Relaxed structures from a DFT study of the reaction H(g) + SiH3* → SiH2* + H2(g) (abstraction by a radical) at a surface C atom at a step's edge on otherwise H-covered 4H-SiC(0001) with bilayer steps

They can include metastable forms and reference structures, such as a clean host or a free molecule. Learned potentials proposed many of the starting structures, and made any amorphous part.

A slab (C80H66Si81), relaxed in r2SCAN+rVV10 with the first 96 atoms held:
227
Lattice="12.2996 0 0 0 21.3035 0 0 0 25" pbc="T T F"
H 0 1.775 6
H 3.075 1.775 6
H 6.15 1.775 6
H 9.225 1.775 6
H 1.537 4.438 6
H 4.612 4.438 6
H 7.687 4.438 6
H 10.762 4.438 6
H 0 7.101 6
H 3.075 7.101 6
H 6.15 7.101 6
H 9.225 7.101 6
H 1.537 9.764 6
H 4.612 9.764 6
H 7.687 9.764 6
H 10.762 9.764 6
H 0 12.427 6
H 3.075 12.427 6
H 6.15 12.427 6
H 9.225 12.427 6
H 1.537 15.09 6
H 4.612 15.09 6
H 7.687 15.09 6
H 10.762 15.09 6
H 0 17.753 6
H 3.075 17.753 6
H 6.15 17.753 6
H 9.225 17.753 6
H 1.537 20.416 6
H 4.612 20.416 6
H 7.687 20.416 6
H 10.762 20.416 6
C 0 1.775 7.08
C 3.075 1.775 7.08
C 6.15 1.775 7.08
C 9.225 1.775 7.08
C 1.537 4.438 7.08
C 4.612 4.438 7.08
C 7.687 4.438 7.08
C 10.762 4.438 7.08
C 0 7.101 7.08
C 3.075 7.101 7.08
C 6.15 7.101 7.08
C 9.225 7.101 7.08
C 1.537 9.764 7.08
C 4.612 9.764 7.08
C 7.687 9.764 7.08
C 10.762 9.764 7.08
C 0 12.427 7.08
C 3.075 12.427 7.08
C 6.15 12.427 7.08
C 9.225 12.427 7.08
C 1.537 15.09 7.08
C 4.612 15.09 7.08
C 7.687 15.09 7.08
C 10.762 15.09 7.08
C 0 17.753 7.08
C 3.075 17.753 7.08
C 6.15 17.753 7.08
C 9.225 17.753 7.08
C 1.537 20.416 7.08
C 4.612 20.416 7.08
C 7.687 20.416 7.08
C 10.762 20.416 7.08
Si 0 0 7.707
Si 3.075 0 7.707
Si 6.15 0 7.707
Si 9.225 0 7.707
Si 1.537 2.663 7.707
Si 4.612 2.663 7.707
Si 7.687 2.663 7.707
Si 10.762 2.663 7.707
Si 0 5.326 7.707
Si 3.075 5.326 7.707
Si 6.15 5.326 7.707
Si 9.225 5.326 7.707
Si 1.537 7.989 7.707
Si 4.612 7.989 7.707
Si 7.687 7.989 7.707
Si 10.762 7.989 7.707
Si 0 10.652 7.707
Si 3.075 10.652 7.707
Si 6.15 10.652 7.707
Si 9.225 10.652 7.707
Si 1.537 13.315 7.707
Si 4.612 13.315 7.707
Si 7.687 13.315 7.707
Si 10.762 13.315 7.707
Si 0 15.978 7.707
Si 3.075 15.978 7.707
Si 6.15 15.978 7.707
Si 9.225 15.978 7.707
Si 1.537 18.641 7.707
Si 4.612 18.641 7.707
Si 7.687 18.641 7.707
Si 10.762 18.641 7.707
C 0 0.005 9.546
C 3.075 0.004 9.546
C 6.15 0.004 9.546
C 9.225 0.005 9.546
C 1.538 2.647 9.578
C 4.612 2.646 9.578
C 7.687 2.647 9.578
C 10.762 2.648 9.578
C 0 5.295 9.601
C 3.077 5.296 9.598
C 6.148 5.295 9.598
C 9.225 5.295 9.601
C 1.538 7.967 9.601
C 4.612 7.991 9.626
C 7.687 7.967 9.601
C 10.762 7.967 9.603
C 0.001 10.643 9.609
C 3.076 10.648 9.621
C 6.149 10.648 9.621
C 9.224 10.643 9.609
C 1.531 13.326 9.586
C 4.612 13.325 9.586
C 7.693 13.325 9.586
C 10.762 13.32 9.596
C -0.001 15.996 9.6
C 3.075 15.995 9.6
C 6.15 15.995 9.6
C 9.226 15.996 9.6
C 1.537 18.676 9.649
C 4.612 18.676 9.649
C 7.687 18.676 9.649
C 10.762 18.677 9.649
Si 0 1.754 10.172
Si 3.075 1.753 10.172
Si 6.15 1.753 10.172
Si 9.225 1.754 10.172
Si 1.538 4.398 10.228
Si 4.612 4.397 10.227
Si 7.687 4.398 10.228
Si 10.762 4.398 10.23
Si 0 7.064 10.233
Si 3.077 7.065 10.229
Si 6.148 7.065 10.229
Si 9.225 7.064 10.233
Si 1.538 9.743 10.244
Si 7.687 9.743 10.244
Si 10.762 9.743 10.243
Si 0.001 12.429 10.205
Si 3.069 12.441 10.192
Si 6.156 12.441 10.192
Si 9.224 12.429 10.205
Si 1.536 15.101 10.212
Si 4.612 15.1 10.213
Si 7.689 15.101 10.212
Si 10.762 15.1 10.214
Si 0 17.771 10.245
Si 3.075 17.771 10.245
Si 6.15 17.771 10.245
Si 9.225 17.772 10.244
Si 4.612 9.78 10.311
Si 1.537 20.494 10.256
Si 4.612 20.494 10.256
Si 7.687 20.494 10.256
Si 10.762 20.495 10.256
H 0.008 12.463 11.697
H 3.049 12.51 11.67
H 6.173 12.51 11.671
H 9.217 12.463 11.697
H 1.536 15.087 11.702
H 4.613 15.086 11.703
H 7.688 15.087 11.702
H 10.762 15.093 11.705
H 0 17.736 11.736
H 3.075 17.736 11.736
H 6.15 17.736 11.736
H 9.225 17.736 11.736
C 0 1.583 12.047
C 3.074 1.582 12.047
C 6.15 1.582 12.047
C 9.225 1.583 12.047
C 1.536 4.285 12.115
C 4.612 4.283 12.115
C 7.689 4.285 12.115
C 10.762 4.289 12.117
C 0 6.986 12.121
C 3.074 6.968 12.109
C 6.151 6.968 12.109
C 9.225 6.986 12.12
C 1.542 9.62 12.116
C 7.684 9.619 12.116
C 10.763 9.631 12.118
C 4.613 9.678 12.242
Si 1.537 0.514 12.346
Si 4.612 0.514 12.346
Si 7.688 0.514 12.346
Si 10.762 0.514 12.346
H 1.555 10.631 12.547
H 7.671 10.63 12.547
H 10.762 10.645 12.545
Si -0.001 3.357 12.718
Si 3.074 3.356 12.718
Si 6.151 3.356 12.718
Si 9.226 3.357 12.718
Si 1.535 6.073 12.731
Si 4.613 6.07 12.728
Si 7.691 6.073 12.731
Si 10.762 6.08 12.734
Si -0.001 8.763 12.749
Si 9.226 8.763 12.749
Si 3.06 8.724 12.755
Si 6.165 8.724 12.755
Si 4.617 11.04 13.58
H 3.422 11.912 13.557
H 5.829 11.89 13.566
H 1.537 21.196 13.697
H 4.612 21.196 13.697
H 7.688 21.197 13.698
H 10.763 21.196 13.696
H 0.001 3.347 14.208
H 3.074 3.347 14.208
H 6.151 3.347 14.208
H 9.224 3.347 14.208
H 1.541 6.085 14.222
H 4.613 6.092 14.219
H 7.684 6.085 14.222
H 10.762 6.088 14.225
H 3 8.674 14.242
H 6.225 8.676 14.242
H 0 8.769 14.239
H 9.225 8.769 14.239
H 4.606 10.35 14.89

A slab (C80H65Si81, net moment 1 μB), relaxed in r2SCAN+rVV10 with the first 96 atoms held:
226
Lattice="12.2996 0 0 0 21.3035 0 0 0 25" pbc="T T F"
H 0 1.775 6
H 3.075 1.775 6
H 6.15 1.775 6
H 9.225 1.775 6
H 1.537 4.438 6
H 4.612 4.438 6
H 7.687 4.438 6
H 10.762 4.438 6
H 0 7.101 6
H 3.075 7.101 6
H 6.15 7.101 6
H 9.225 7.101 6
H 1.537 9.764 6
H 4.612 9.764 6
H 7.687 9.764 6
H 10.762 9.764 6
H 0 12.427 6
H 3.075 12.427 6
H 6.15 12.427 6
H 9.225 12.427 6
H 1.537 15.09 6
H 4.612 15.09 6
H 7.687 15.09 6
H 10.762 15.09 6
H 0 17.753 6
H 3.075 17.753 6
H 6.15 17.753 6
H 9.225 17.753 6
H 1.537 20.416 6
H 4.612 20.416 6
H 7.687 20.416 6
H 10.762 20.416 6
C 0 1.775 7.08
C 3.075 1.775 7.08
C 6.15 1.775 7.08
C 9.225 1.775 7.08
C 1.537 4.438 7.08
C 4.612 4.438 7.08
C 7.687 4.438 7.08
C 10.762 4.438 7.08
C 0 7.101 7.08
C 3.075 7.101 7.08
C 6.15 7.101 7.08
C 9.225 7.101 7.08
C 1.537 9.764 7.08
C 4.612 9.764 7.08
C 7.687 9.764 7.08
C 10.762 9.764 7.08
C 0 12.427 7.08
C 3.075 12.427 7.08
C 6.15 12.427 7.08
C 9.225 12.427 7.08
C 1.537 15.09 7.08
C 4.612 15.09 7.08
C 7.687 15.09 7.08
C 10.762 15.09 7.08
C 0 17.753 7.08
C 3.075 17.753 7.08
C 6.15 17.753 7.08
C 9.225 17.753 7.08
C 1.537 20.416 7.08
C 4.612 20.416 7.08
C 7.687 20.416 7.08
C 10.762 20.416 7.08
Si 0 0 7.707
Si 3.075 0 7.707
Si 6.15 0 7.707
Si 9.225 0 7.707
Si 1.537 2.663 7.707
Si 4.612 2.663 7.707
Si 7.687 2.663 7.707
Si 10.762 2.663 7.707
Si 0 5.326 7.707
Si 3.075 5.326 7.707
Si 6.15 5.326 7.707
Si 9.225 5.326 7.707
Si 1.537 7.989 7.707
Si 4.612 7.989 7.707
Si 7.687 7.989 7.707
Si 10.762 7.989 7.707
Si 0 10.652 7.707
Si 3.075 10.652 7.707
Si 6.15 10.652 7.707
Si 9.225 10.652 7.707
Si 1.537 13.315 7.707
Si 4.612 13.315 7.707
Si 7.687 13.315 7.707
Si 10.762 13.315 7.707
Si 0 15.978 7.707
Si 3.075 15.978 7.707
Si 6.15 15.978 7.707
Si 9.225 15.978 7.707
Si 1.537 18.641 7.707
Si 4.612 18.641 7.707
Si 7.687 18.641 7.707
Si 10.762 18.641 7.707
C 0 0.005 9.546
C 3.075 0.004 9.546
C 6.15 0.004 9.546
C 9.225 0.005 9.546
C 1.538 2.648 9.578
C 4.612 2.647 9.578
C 7.687 2.648 9.578
C 10.762 2.648 9.578
C 0 5.295 9.601
C 3.076 5.296 9.598
C 6.148 5.296 9.598
C 9.224 5.296 9.601
C 1.538 7.967 9.601
C 4.612 7.987 9.621
C 7.687 7.967 9.602
C 10.762 7.967 9.603
C 0.001 10.643 9.61
C 3.075 10.649 9.618
C 6.149 10.649 9.618
C 9.223 10.643 9.61
C 1.533 13.325 9.588
C 4.613 13.324 9.589
C 7.694 13.326 9.585
C 10.763 13.32 9.596
C -0.001 15.995 9.6
C 3.075 15.995 9.6
C 6.151 15.995 9.6
C 9.226 15.996 9.6
C 1.537 18.676 9.649
C 4.612 18.676 9.649
C 7.688 18.676 9.649
C 10.762 18.677 9.649
Si 0 1.755 10.172
Si 3.075 1.754 10.172
Si 6.15 1.754 10.172
Si 9.225 1.755 10.172
Si 1.538 4.399 10.228
Si 4.612 4.397 10.228
Si 7.687 4.399 10.228
Si 10.762 4.398 10.23
Si 0 7.064 10.233
Si 3.076 7.065 10.23
Si 6.148 7.065 10.23
Si 9.224 7.065 10.233
Si 1.538 9.742 10.245
Si 7.685 9.743 10.246
Si 10.762 9.743 10.244
Si 0.001 12.429 10.205
Si 3.07 12.44 10.196
Si 6.158 12.44 10.193
Si 9.224 12.429 10.205
Si 1.536 15.101 10.212
Si 4.613 15.101 10.213
Si 7.689 15.101 10.212
Si 10.762 15.1 10.214
Si 0 17.771 10.245
Si 3.075 17.771 10.245
Si 6.15 17.771 10.245
Si 9.225 17.772 10.244
Si 4.612 9.776 10.294
Si 1.537 20.495 10.257
Si 4.612 20.495 10.257
Si 7.687 20.495 10.257
Si 10.762 20.495 10.256
H 0.008 12.463 11.698
H 3.056 12.501 11.679
H 6.181 12.506 11.673
H 9.217 12.464 11.697
H 1.536 15.088 11.703
H 4.613 15.087 11.704
H 7.688 15.087 11.702
H 10.762 15.093 11.705
H 0 17.736 11.736
H 3.075 17.736 11.736
H 6.151 17.736 11.736
H 9.224 17.736 11.736
C 0 1.583 12.047
C 3.074 1.582 12.047
C 6.15 1.583 12.047
C 9.225 1.583 12.047
C 1.536 4.286 12.115
C 4.612 4.283 12.115
C 7.688 4.287 12.115
C 10.761 4.289 12.117
C -0.001 6.986 12.121
C 3.073 6.97 12.112
C 6.15 6.971 12.111
C 9.224 6.987 12.121
C 1.541 9.62 12.119
C 7.68 9.622 12.121
C 10.761 9.632 12.12
C 4.61 9.676 12.214
Si 1.537 0.515 12.346
Si 4.612 0.515 12.346
Si 7.688 0.515 12.346
Si 10.762 0.515 12.346
H 1.55 10.631 12.548
H 7.67 10.634 12.55
H 10.761 10.645 12.545
Si 3.074 3.356 12.718
Si 6.15 3.357 12.718
Si 9.225 3.358 12.718
Si 12.298 3.358 12.718
Si 1.534 6.074 12.732
Si 4.612 6.071 12.73
Si 7.689 6.075 12.732
Si 10.761 6.08 12.734
Si 3.064 8.729 12.754
Si 6.156 8.731 12.757
Si 9.224 8.764 12.751
Si 12.298 8.763 12.75
Si 4.597 11.019 13.552
H 5.764 11.931 13.591
H 3.337 11.793 13.667
H 1.536 21.198 13.698
H 4.612 21.198 13.697
H 7.687 21.199 13.698
H 10.762 21.197 13.697
H 0 3.348 14.209
H 3.074 3.347 14.208
H 6.15 3.347 14.208
H 9.223 3.347 14.208
H 1.54 6.086 14.223
H 4.613 6.091 14.221
H 7.683 6.088 14.223
H 10.761 6.089 14.225
H 3.036 8.704 14.246
H 6.187 8.699 14.248
H -0.001 8.768 14.24
H 9.225 8.769 14.241
